Relaxed structures: Ir(111) on TiO2(100) (rutile structure)

The metal film is strained to fit the substrate, and the learned potential PET-MAD placed it. DFT then relaxed the substrate's upper half and the film's two nearest planes, with the rest of the film rigid.

The substrate's slab alone (40 O and 20 Ti atoms), relaxed in r2SCAN+rVV10:
60
Lattice="-4.5833 -5.9037 0 9.1667 -2.9518 0 0 0 28.3219" pbc="T T F"
O -2.968 -5.904 5.5
O 1.616 -5.904 5.5
O 6.199 -5.904 5.5
O 1.616 -2.952 5.5
O 6.199 -2.952 5.5
Ti 2.113 -7.379 6.474
Ti -2.47 -4.427 6.474
Ti 2.113 -4.427 6.474
Ti 6.697 -4.427 6.474
Ti 2.113 -1.476 6.474
O -1.281 -5.904 7.274
O 3.303 -5.904 7.274
O -1.281 -2.952 7.274
O 3.303 -2.952 7.274
O 7.886 -2.952 7.274
O 0.923 -7.38 7.854
O 5.506 -7.38 7.854
O 0.923 -4.428 7.854
O 5.506 -4.428 7.854
O 0.923 -1.476 7.854
Ti -0.134 -5.903 8.718
Ti 4.449 -5.903 8.718
Ti -0.134 -2.951 8.718
Ti 4.449 -2.951 8.718
Ti 9.033 -2.951 8.718
O 3.686 -7.38 9.639
O -0.897 -4.428 9.639
O 3.686 -4.428 9.639
O -0.897 -1.476 9.639
O 3.686 -1.476 9.639
O -3.198 -5.904 10.172
O 1.385 -5.904 10.172
O 5.969 -5.904 10.172
O 1.385 -2.952 10.172
O 5.969 -2.952 10.172
Ti 2.163 -7.38 11.079
Ti -2.421 -4.428 11.079
Ti 2.163 -4.428 11.079
Ti 6.746 -4.428 11.079
Ti 2.163 -1.476 11.079
O -1.354 -5.904 11.932
O 3.23 -5.904 11.932
O -1.354 -2.952 11.932
O 3.23 -2.952 11.932
O 7.813 -2.952 11.932
O 1.026 -7.38 12.531
O 5.61 -7.38 12.531
O 1.026 -4.428 12.531
O 5.61 -4.428 12.531
O 1.026 -1.476 12.531
Ti -0.171 -5.904 13.32
Ti 4.413 -5.904 13.32
Ti -0.171 -2.952 13.32
Ti 4.413 -2.952 13.32
Ti 8.996 -2.952 13.32
O 3.909 -7.38 14.29
O -0.674 -4.428 14.29
O 3.909 -4.428 14.29
O -0.674 -1.476 14.29
O 3.909 -1.476 14.29

The strained film alone (40 Ir atoms), relaxed in r2SCAN+rVV10:
40
Lattice="-4.5833 -5.9037 0 9.1667 -2.9518 0 0 0 28.3219" pbc="T T F"
Ir 4.094 -7.225 16.719
Ir -0.49 -5.749 16.719
Ir 2.26 -5.158 16.719
Ir 5.01 -4.568 16.719
Ir 7.76 -3.978 16.719
Ir -2.323 -3.682 16.719
Ir 0.427 -3.092 16.719
Ir 3.177 -2.502 16.719
Ir 5.927 -1.911 16.719
Ir 1.344 -0.435 16.719
Ir 2.882 -8.297 18.852
Ir -1.701 -6.821 18.852
Ir 1.049 -6.231 18.852
Ir 3.799 -5.641 18.852
Ir 6.549 -5.05 18.852
Ir -3.535 -4.755 18.852
Ir -0.785 -4.165 18.852
Ir 1.965 -3.575 18.852
Ir 4.715 -2.984 18.852
Ir 0.132 -1.508 18.852
Ir 4.421 -8.782 20.987
Ir -0.163 -7.307 20.987
Ir 2.587 -6.716 20.987
Ir 5.337 -6.126 20.987
Ir -1.996 -5.24 20.987
Ir 0.754 -4.65 20.987
Ir 3.504 -4.06 20.987
Ir 6.254 -3.469 20.987
Ir -1.08 -2.584 20.987
Ir 1.67 -1.993 20.987
Ir 1.365 -7.798 23.201
Ir 4.115 -7.208 23.201
Ir -3.218 -6.323 23.201
Ir -0.468 -5.732 23.201
Ir 2.282 -5.142 23.201
Ir 5.032 -4.551 23.201
Ir 7.782 -3.961 23.201
Ir -2.302 -3.666 23.201
Ir 0.448 -3.076 23.201
Ir 3.198 -2.485 23.201
